Relaxed point defects in MgAl2Se2S2 (R-3m)

Each is one defect in a periodic cell, named by the atoms that it adds and removes. Nearby atoms may have rearranged, and its site needn't be the most stable one. Unless it was free, the lattice is the bulk crystal's, which may come from another functional.

Ca in place of one Al atom (Al13CaMg7S14Se14, charge +1), relaxed in r2SCAN+rVV10:
49
Lattice="-9.4984 -3.2903 0 -7.5987 6.5807 0 -1.8997 -1.0968 -12.5518" pbc="T T T"
Mg -11.372 -4.126 -12.424
Mg -5.996 -0.932 -12.437
Mg -11.585 2.052 -12.384
S -9.679 3.425 -11.406
S -3.921 0.036 -11.273
S -13.366 3.386 -11.252
S -11.501 -0.072 -11.18
S -15.283 0.072 -11.248
S -7.832 0.153 -11.195
S -9.486 -3.226 -11.15
Al -9.579 3.391 -9.19
Al -15.249 0.09 -9.082
Al -3.862 0.084 -9.101
Al -13.363 3.363 -9.077
Al -9.543 -3.223 -8.979
Al -11.455 0.036 -9.008
Al -7.69 0.09 -9.032
Se -11.436 2.274 -8.057
Se -7.693 2.318 -8.06
Se -13.383 -1.047 -7.975
Se -5.762 -1.013 -8.02
Se -15.222 2.247 -7.963
Se -9.593 5.531 -8.015
Se -9.557 -1.029 -7.916
Se -9.283 2.908 -4.778
Se -16.786 3.229 -4.784
Se -7.338 -0.261 -4.649
Se -11.283 -0.169 -4.589
Se -12.96 3.216 -4.644
Se -5.543 3.157 -4.612
Se -3.33 -0.268 -3.752
Al -7.465 1.872 -3.653
Al -14.905 2.206 -3.707
Al -9.345 -1.311 -3.583
Al -11.114 2.037 -3.551
Al -5.562 -1.299 -3.388
Al -3.674 2.191 -3.405
Ca -8.19 4.669 -2.8
S -2.56 -0.665 -1.681
S -15.322 2.253 -1.508
S -7.686 2.256 -1.464
S -9.562 -1.065 -1.407
S -11.423 2.233 -1.385
S -5.89 -1.102 -1.267
S -3.949 2.35 -1.275
Mg -11.498 0.04 -0.049
Mg -7.73 0.037 -0.004
Mg -13.351 3.314 -0.005
Mg -5.805 3.408 -0.02

Ca in place of one Al atom (Al13CaMg7S14Se14, atomic moments summing to 0.6 μB), loosely relaxed in r2SCAN+rVV10:
49
Lattice="-9.4984 -3.2903 0 -7.5987 6.5807 0 -1.8997 -1.0968 -12.5518" pbc="T T T"
Mg -11.557 -4.22 -12.516
Mg -11.615 2.263 -12.494
Mg -5.925 -0.962 -12.408
S -15.299 0.079 -11.264
S -9.626 3.388 -11.314
S -9.605 -3.244 -11.209
S -11.496 0.059 -11.243
S -7.808 0.128 -11.206
S -3.932 0.124 -11.169
S -13.459 3.365 -11.161
Al -15.252 0.084 -9.1
Al -11.459 0.063 -9.073
Al -9.572 3.385 -9.125
Al -9.565 -3.226 -9.042
Al -7.678 0.082 -9.045
Al -3.859 0.094 -9.015
Al -13.369 3.358 -9.007
Se -13.368 -0.998 -7.969
Se -9.572 -1.029 -7.974
Se -5.773 -1.011 -7.963
Se -15.269 2.24 -7.967
Se -11.437 2.259 -8.011
Se -7.669 2.294 -8.036
Se -9.572 5.538 -7.967
Se -9.146 -3.311 -4.815
Se -9.305 2.846 -4.818
Se -11.283 -0.184 -4.585
Se -7.322 -0.249 -4.62
Se -12.972 3.214 -4.636
Se -5.525 3.152 -4.599
Se -3.374 -0.254 -4.05
Al -7.455 1.892 -3.657
Al -14.905 2.194 -3.695
Al -9.33 -1.285 -3.585
Al -11.142 2.017 -3.554
Al -5.46 -1.25 -3.414
Al -3.658 2.06 -3.432
Ca -8.29 4.72 -2.932
S -15.355 2.231 -1.518
S -7.694 2.297 -1.485
S -9.554 -1.056 -1.412
S -11.464 2.238 -1.395
S -5.826 -1.074 -1.279
S -3.901 2.279 -1.285
S -9.838 5.696 -1.183
Mg -11.482 0.07 -0.052
Mg -5.795 3.377 -0.062
Mg -7.729 0.047 -0.025
Mg -13.417 3.337 -0.017

Ca in place of one Al atom (Al31CaMg16S32Se32, charge -1), relaxed in r2SCAN+rVV10:
112
Lattice="-15.1974 0 0 -7.5987 -13.1613 0 -7.5987 4.3871 12.5518" pbc="T T T"
Mg -17.096 -9.874 0.016
Mg -13.301 -9.876 0.014
Mg -9.493 -9.861 0.002
Mg -5.705 -9.859 0.003
Mg -15.196 -6.59 0.016
Mg -7.597 -6.527 0.009
Mg -13.281 -3.3 0.003
Mg -9.449 -3.322 0.011
Mg -5.745 -3.321 0.014
Mg -1.913 -3.3 0.006
Mg -15.198 -0.006 0.009
Mg -11.39 -0.016 0.004
Mg -3.81 -0.016 0.005
S -20.897 -12.068 1.35
S -13.304 -12.07 1.35
S -9.498 -12.067 1.35
S -18.996 -8.772 1.349
S -11.4 -8.773 1.348
S -7.6 -8.755 1.336
S -13.292 -5.494 1.348
S -11.38 -2.208 1.337
S -3.815 -2.208 1.338
S -17.093 -12.069 1.35
S -15.197 -8.779 1.358
S -17.1 -5.494 1.351
S -9.531 -5.507 1.392
S -5.666 -5.507 1.395
S -15.196 -2.199 1.351
S -7.599 -2.159 1.397
Al -22.795 -8.761 3.494
Al -19.001 -8.765 3.507
Al -15.199 -8.771 3.518
Al -11.396 -8.767 3.507
Al -20.885 -5.489 3.545
Al -17.102 -5.483 3.509
Al -13.291 -5.482 3.507
Al -9.512 -5.487 3.541
Al -19.008 -2.194 3.497
Al -15.199 -2.196 3.51
Al -11.39 -2.199 3.495
Al -7.598 -2.175 3.546
Al -17.103 1.101 3.509
Al -13.296 1.102 3.509
Al -9.497 1.096 3.509
Al -5.706 1.094 3.509
Se -20.902 -9.862 4.584
Se -17.103 -9.869 4.592
Se -13.295 -9.871 4.591
Se -9.492 -9.86 4.582
Se -18.981 -6.587 4.622
Se -15.196 -6.573 4.594
Se -11.414 -6.589 4.619
Se -7.601 -6.582 4.609
Se -17.109 -3.287 4.583
Se -13.29 -3.287 4.583
Se -9.502 -3.285 4.612
Se -5.695 -3.286 4.613
Se -15.199 0.003 4.599
Se -11.397 -0.008 4.581
Se -7.602 0.023 4.624
Se -3.806 -0.004 4.585
Se -15.202 -2.59 7.763
Se -17.418 1.265 7.772
Se -12.99 1.258 7.78
Se -22.801 -8.805 7.991
Se -15.203 -8.789 7.981
Se -26.629 -8.739 7.988
Se -18.977 -8.745 7.987
Se -17.133 -5.561 7.987
Se -24.704 -5.497 7.997
Se -20.902 -5.507 7.996
Se -13.267 -5.549 7.987
Se -22.793 -2.209 7.997
Se -18.986 -2.203 7.99
Se -11.411 -2.204 7.991
Se -20.959 1.077 7.986
Se -9.444 1.079 7.99
Ca -15.21 -0.03 8.813
Al -24.753 -9.887 9.035
Al -20.852 -9.891 9.037
Al -17.074 -3.361 9.03
Al -13.329 -3.351 9.031
Al -19.027 0.03 9.033
Al -11.376 0.027 9.037
Al -17.1 -9.885 9.058
Al -13.306 -9.886 9.056
Al -22.804 -6.613 9.065
Al -19.005 -6.602 9.093
Al -15.198 -6.599 9.057
Al -11.4 -6.598 9.094
Al -20.882 -3.303 9.064
Al -9.511 -3.296 9.065
Al -7.603 -0.018 9.094
S -22.798 -6.587 11.229
S -15.197 -6.589 11.221
S -24.695 -3.297 11.229
S -20.897 -3.299 11.228
S -17.088 -3.293 11.199
S -13.306 -3.293 11.201
S -18.99 -0.003 11.202
S -11.402 -0.002 11.207
S -20.9 3.284 11.221
S -17.101 3.278 11.205
S -13.297 3.279 11.207
S -9.497 3.284 11.223
S -26.593 -6.584 11.254
S -19.001 -6.585 11.253
S -22.796 -0.013 11.254
S -15.194 0 11.35
Mg -18.985 -2.194 12.537
Mg -11.408 -2.192 12.541
Mg -15.2 4.37 12.542
